Relaxed point defects in CdO2K2 (I4/mmm)

Each is one defect in a periodic cell, named by the atoms that it adds and removes. Nearby atoms may have rearranged, and its site needn't be the most stable one. Unless it was free, the lattice is the bulk crystal's, which may come from another functional.

One Cd vacancy (Cd11K24O24), relaxed in r2SCAN:
59
Lattice="7.7486 -7.7486 0 -1.9371 -9.6857 -7.0576 3.8743 19.3715 0" pbc="T T T"
O 9.674 1.944 -6.846
O 5.801 -13.491 -5.951
O 1.987 -9.678 -5.951
O 5.738 1.943 -5.951
O 1.924 5.757 -5.951
O 5.8 5.819 -5.954
O 5.833 -9.646 -5.864
O 1.949 -5.781 -5.941
O 5.817 -5.822 -5.876
O 5.776 -1.954 -5.941
O 1.908 -1.913 -5.876
O 1.893 1.911 -5.864
K -0.134 -7.864 -5.613
K 7.737 -7.742 -5.624
K 7.859 0.129 -5.613
K 7.855 3.764 -5.598
K 3.745 7.873 -5.598
K 3.829 -11.65 -5.465
K 3.838 -7.747 -5.457
K -0.017 -3.892 -5.457
K 3.863 -3.867 -5.466
K 7.742 -3.842 -5.457
K 3.888 0.012 -5.457
K 3.897 3.915 -5.465
O 9.674 1.944 -5.365
K 5.675 -9.803 -3.251
K 1.902 -5.828 -3.299
K 5.823 -1.907 -3.299
K 5.856 1.948 -3.3
K 2.05 2.069 -3.251
K 5.8 5.818 -3.323
K 9.67 5.762 -3.3
K 1.929 5.874 -3.299
K 5.744 9.689 -3.299
K 5.699 -5.704 -3.249
K 2.027 -2.031 -3.25
K 9.674 1.944 -2.987
O 3.982 -7.738 -2.809
O 7.733 -3.986 -2.809
O 3.863 -3.867 -2.805
O -0.008 -3.749 -2.809
O 3.744 0.003 -2.809
O 3.874 3.893 -2.796
O 7.726 7.744 -2.796
O 7.681 -0.049 -2.72
O 7.707 3.911 -2.732
O 3.893 7.725 -2.732
O 3.919 11.686 -2.72
Cd 3.863 -3.867 -0.842
Cd 7.736 -3.894 -0.847
Cd 3.836 0.006 -0.847
Cd 7.696 -0.034 -0.765
Cd 3.888 3.907 -0.838
Cd 7.699 3.919 -0.78
Cd 3.901 7.718 -0.78
Cd 7.711 7.73 -0.838
Cd 7.764 11.631 -0.847
Cd 3.904 11.671 -0.765
Cd 3.864 15.531 -0.847
